Relaxed structures: Fm-3m SrF2(110) on I-42m Cu2CdSnS4(001)

4 cells of SrF2(110) on 3 of Cu2CdSnS4(001), with [1-10] along [110]; the film is strained by +2.1% and −3.7% in the plane and +0.9% along its normal. The learned potential PET-MAD placed the film on the substrate, for up to three pairs of terminations. DFT then relaxed up to 6 Å on each side of the interface, with the rest of the substrate held and the rest of the film rigid, and the same atoms of each slab alone.

The interface (15 Cd, 30 Cu, 72 F, 60 S, 15 Sn and 36 Sr atoms), relaxed in r2SCAN+rVV10:
228
Lattice="5.559 5.559 0 -11.1179 5.559 0 0 0 57.6" pbc="T T F"
Cu -5.558 2.786 6.772
Cu 0.001 2.786 6.772
Cu -5.558 8.345 6.772
S -1.553 1.345 6.852
S -3.994 4.215 6.851
S 1.565 4.215 6.851
S -7.112 6.905 6.852
S -1.553 6.904 6.852
S -3.994 9.774 6.851
Sn -2.776 2.78 8.386
Cd -11.116 5.559 8.357
Cd -5.557 5.559 8.357
Cd 0.002 5.559 8.357
Sn -8.335 8.339 8.386
Sn -2.776 8.339 8.386
S -6.987 4.121 9.913
S -1.428 4.121 9.913
S -9.68 6.993 9.914
S -4.121 6.993 9.914
S 1.438 6.993 9.914
S -6.987 9.68 9.913
Cu 0.003 2.775 11.088
Cu -8.334 5.553 11.085
Cu -2.775 5.553 11.085
Cu 2.784 5.553 11.085
Cu -5.556 8.334 11.088
Cu 0.003 8.334 11.088
S -1.342 1.342 12.285
S -4.217 4.217 12.285
S 1.342 4.217 12.285
S -6.901 6.901 12.285
S -1.342 6.901 12.285
S -4.217 9.776 12.285
Sn 0 0 13.805
Cd -2.78 2.78 13.805
Cd 2.78 2.78 13.805
Sn -5.559 5.559 13.805
Sn 0 5.559 13.805
Cd -2.779 8.338 13.805
S 1.342 1.342 15.325
S -6.901 4.217 15.325
S -1.342 4.217 15.325
S 4.217 4.217 15.325
S -4.217 6.901 15.325
S 1.342 6.901 15.325
Cu -5.559 2.78 16.519
Cu 0 2.78 16.519
Cu -8.338 5.559 16.519
Cu -2.78 5.559 16.519
Cu 2.78 5.559 16.519
Cu -5.559 8.338 16.519
S -1.437 1.437 17.714
S -4.122 4.122 17.714
S 1.437 4.122 17.714
S -6.996 6.996 17.714
S -1.437 6.996 17.714
S -4.122 9.681 17.714
Cd 0 0 19.233
Sn -2.78 2.78 19.233
Sn 2.78 2.78 19.233
Cd -5.559 5.559 19.233
Cd 0 5.559 19.233
Sn -2.779 8.338 19.233
S 1.437 1.437 20.753
S -6.996 4.122 20.753
S -1.437 4.122 20.753
S 4.122 4.122 20.753
S -4.122 6.996 20.753
S 1.437 6.996 20.753
Cu -5.559 2.78 21.948
Cu 0 2.78 21.948
Cu -8.338 5.559 21.948
Cu -2.78 5.559 21.948
Cu 2.78 5.559 21.948
Cu -5.559 8.338 21.948
S -1.342 1.342 23.142
S -4.217 4.217 23.142
S 1.342 4.217 23.142
S -6.901 6.901 23.142
S -1.342 6.901 23.142
S -4.217 9.776 23.142
Sn 0 0 24.662
Cd -2.78 2.78 24.662
Cd 2.78 2.78 24.662
Sn -5.559 5.559 24.662
Sn 0 5.559 24.662
Cd -2.779 8.338 24.662
S 1.342 1.342 26.181
S -6.901 4.217 26.181
S -1.342 4.217 26.181
S 4.217 4.217 26.181
S -4.217 6.901 26.181
S 1.342 6.901 26.181
Cu -0.002 2.78 27.398
Cu -2.795 5.541 27.367
Cu -8.336 5.564 27.364
Cu 2.794 5.575 27.383
Cu -0.024 8.314 27.358
Cu -5.55 8.35 27.358
S -4.13 4.08 28.534
S -6.999 7.019 28.534
S -1.447 6.973 28.546
S -1.438 1.442 28.603
S 1.45 4.132 28.569
S -4.136 9.701 28.553
Cd -5.614 5.497 29.992
Sn -2.836 8.297 30.036
Sn -2.847 2.756 30.122
Cd -0.009 5.572 30.102
Sn -8.288 8.373 30.09
Cd -5.539 11.106 30.134
Cu -0.007 2.758 31.448
S -7.033 4.077 31.516
S -4.103 6.863 31.513
S -1.559 4.204 31.609
S 4.103 4.166 31.647
S -9.521 6.93 31.623
S 1.546 6.847 31.675
Cu -0.224 7.941 32.205
Cu -5.842 8.002 32.245
F -6.096 6.991 34.086
F -1.165 7.624 34.095
F 0.004 0.565 34.391
F 0.75 5.354 34.403
Sr 3.159 5.757 34.413
F -1.993 2.581 34.456
Sr 0.39 2.96 34.548
F 2.768 3.36 34.484
Sr -6.543 4.544 34.502
F -4.179 4.848 34.461
Sr -3.608 7.179 34.495
F -3.312 9.539 34.493
Sr -3.069 3.685 36.347
F -5.571 3.364 36.407
F 4.211 4.78 36.446
Sr -10.029 5.081 36.353
F -7.537 5.51 36.435
F -2.645 6.17 36.427
Sr -0.226 6.459 36.363
F 2.17 6.795 36.439
Sr -7.25 7.928 36.393
F -4.793 8.135 36.412
F 1.426 1.95 36.493
F -0.624 4.027 36.485
F -4.089 4.724 38.443
F -3.428 9.622 38.443
F 0.082 0.54 38.486
F -2.057 2.679 38.477
Sr 0.401 2.999 38.505
F 2.862 3.337 38.475
Sr -6.539 4.399 38.487
F 0.739 5.459 38.472
Sr 3.192 5.79 38.487
F -6.205 6.856 38.484
Sr -3.749 7.171 38.486
F -1.294 7.504 38.473
F 1.432 1.983 40.528
F -5.517 3.373 40.528
Sr -3.064 3.699 40.528
F -0.612 4.026 40.527
F 4.211 4.763 40.528
Sr -10.013 5.089 40.528
F -7.56 5.416 40.527
F -2.738 6.153 40.528
Sr -0.285 6.479 40.528
F 2.168 6.806 40.527
Sr -7.234 7.869 40.528
F -4.781 8.195 40.527
F 0.083 0.552 42.588
F -2.043 2.678 42.588
Sr 0.41 3.004 42.588
F 2.863 3.331 42.588
Sr -6.539 4.394 42.588
F -4.086 4.721 42.588
F 0.737 5.458 42.588
Sr 3.189 5.784 42.588
F -6.212 6.848 42.588
Sr -3.759 7.174 42.588
F -1.306 7.5 42.588
F -3.432 9.627 42.588
F 1.432 1.983 44.649
F -5.517 3.373 44.649
Sr -3.064 3.699 44.649
F -0.612 4.026 44.648
F 4.211 4.763 44.649
Sr -10.013 5.089 44.649
F -7.56 5.416 44.648
F -2.738 6.153 44.649
Sr -0.285 6.479 44.649
F 2.168 6.806 44.648
Sr -7.234 7.869 44.649
F -4.781 8.195 44.648
F 0.086 0.548 46.719
F -2.042 2.679 46.719
Sr 0.41 3.003 46.685
F 2.866 3.327 46.719
Sr -6.539 4.393 46.685
F -4.083 4.717 46.719
F 0.737 5.458 46.719
Sr 3.189 5.783 46.685
F -6.212 6.848 46.719
Sr -3.759 7.173 46.685
F -1.303 7.497 46.719
F -3.432 9.627 46.719
F 1.436 1.979 48.738
F -5.513 3.369 48.738
F -0.615 4.028 48.739
F 4.215 4.758 48.738
F -7.564 5.418 48.739
F -2.733 6.148 48.738
F 2.164 6.808 48.739
F -4.785 8.197 48.739
Sr -3.065 3.697 48.838
Sr -10.014 5.087 48.838
Sr -0.286 6.477 48.838
Sr -7.234 7.867 48.838
Sr 0.411 3.001 50.662
Sr -6.537 4.391 50.662
Sr 3.191 5.781 50.662
Sr -3.758 7.171 50.662
F 0.015 0.62 50.817
F -1.968 2.605 50.817
F 2.794 3.399 50.817
F -4.154 4.789 50.817
F 0.811 5.384 50.817
F -6.138 6.774 50.817
F -1.375 7.568 50.817
F -3.358 9.553 50.817

The strained slab of Fm-3m SrF2(110) alone (72 F and 36 Sr atoms), relaxed in r2SCAN+rVV10:
108
Lattice="5.559 5.559 0 -11.1179 5.559 0 0 0 30.24" pbc="T T F"
F 0.009 0.613 6.892
F -1.974 2.597 6.891
F 2.789 3.39 6.891
F -4.16 4.782 6.893
F 0.804 5.378 6.893
F -6.143 6.767 6.892
F -1.38 7.561 6.891
F -3.364 9.546 6.893
Sr 0.406 2.994 7.046
Sr -6.543 4.383 7.046
Sr 3.185 5.773 7.046
Sr -3.763 7.164 7.046
Sr -3.071 3.691 8.866
Sr -10.019 5.08 8.869
Sr -0.29 6.469 8.87
Sr -7.239 7.86 8.868
F 1.431 1.971 8.971
F -5.518 3.36 8.97
F -0.621 4.02 8.969
F 4.21 4.751 8.971
F -7.569 5.411 8.969
F -2.738 6.141 8.971
F 2.159 6.801 8.969
F -4.79 8.19 8.97
F 0.08 0.541 10.991
F -2.049 2.672 10.992
Sr 0.404 2.996 11.024
F 2.859 3.321 10.991
Sr -6.544 4.386 11.024
F -4.09 4.711 10.991
F 0.73 5.452 10.989
Sr 3.184 5.776 11.024
F -6.218 6.841 10.991
Sr -3.765 7.165 11.024
F -1.31 7.49 10.992
F -3.439 9.622 10.99
F 1.426 1.976 13.06
F -5.523 3.366 13.06
Sr -3.07 3.692 13.061
F -0.618 4.019 13.06
F 4.205 4.756 13.06
Sr -10.019 5.082 13.061
F -7.566 5.409 13.06
F -2.743 6.146 13.06
Sr -0.291 6.472 13.061
F 2.162 6.798 13.06
Sr -7.239 7.862 13.061
F -4.787 8.188 13.06
F 0.077 0.545 15.12
F -2.049 2.671 15.121
Sr 0.404 2.997 15.121
F 2.857 3.324 15.12
Sr -6.545 4.387 15.121
F -4.092 4.714 15.12
F 0.731 5.451 15.121
Sr 3.184 5.777 15.121
F -6.218 6.84 15.121
Sr -3.765 7.167 15.121
F -1.312 7.493 15.12
F -3.438 9.62 15.121
F 1.426 1.976 17.181
F -5.523 3.366 17.181
Sr -3.07 3.692 17.181
F -0.618 4.019 17.18
F 4.205 4.756 17.181
Sr -10.019 5.082 17.181
F -7.566 5.409 17.18
F -2.743 6.146 17.181
Sr -0.291 6.472 17.181
F 2.162 6.798 17.18
Sr -7.239 7.862 17.181
F -4.787 8.188 17.18
Sr 0.404 2.996 19.217
Sr -6.545 4.386 19.217
Sr 3.184 5.776 19.217
Sr -3.765 7.166 19.217
F 0.081 0.541 19.252
F -2.048 2.671 19.252
F 2.86 3.32 19.252
F -4.089 4.71 19.252
F 0.731 5.451 19.252
F -6.217 6.841 19.252
F -1.309 7.49 19.252
F -3.438 9.62 19.252
F 1.43 1.972 21.271
F -5.519 3.362 21.271
F -0.621 4.021 21.272
F 4.21 4.751 21.271
F -7.57 5.411 21.272
F -2.739 6.141 21.271
F 2.158 6.801 21.272
F -4.79 8.19 21.272
Sr -3.071 3.69 21.371
Sr -10.02 5.08 21.371
Sr -0.291 6.47 21.371
Sr -7.24 7.86 21.371
Sr 0.406 2.994 23.195
Sr -6.543 4.384 23.195
Sr 3.185 5.774 23.195
Sr -3.764 7.164 23.195
F 0.009 0.613 23.349
F -1.974 2.598 23.349
F 2.789 3.392 23.349
F -4.16 4.782 23.349
F 0.805 5.377 23.349
F -6.143 6.767 23.349
F -1.381 7.561 23.349
F -3.364 9.546 23.349
